Relaxed structures from a DFT study of gaseous SnCl(NH2); name: amidochlorotin

They can include metastable forms and fragments. An ion may have rearranged or come apart. Learned potentials proposed many of the starting structures.

The neutral form of SnCl(NH2) (1 Cl, 2 H, 1 N and 1 Sn atoms, singlet), relaxed in ωB97X-D3(BJ):
5
pbc="F F F"
Sn 1.298 0.004 -0.704
Cl -0.097 -1.467 -1.938
N -0.129 0.414 0.633
H -1.051 0.006 0.596
H -0.021 1.043 1.413

The cation of SnCl(NH2) (1 Cl, 2 H, 1 N and 1 Sn atoms, charge +1, doublet), relaxed in ωB97X-D3(BJ):
5
pbc="F F F"
Sn 1.156 0.228 -1.301
Cl -0.271 -1.488 -1.819
N -0.072 0.414 0.716
H -0.83 -0.244 0.924
H 0.017 1.091 1.48

The anion of SnCl(NH2) (1 Cl, 2 H, 1 N and 1 Sn atoms, charge -1, doublet), relaxed in ωB97X-D3(BJ):
5
pbc="F F F"
Sn 0.568 -1.421 0.053
Cl -0.023 -0.738 -2.328
N -0.029 0.394 0.954
H -1.006 0.589 0.755
H 0.49 1.176 0.566
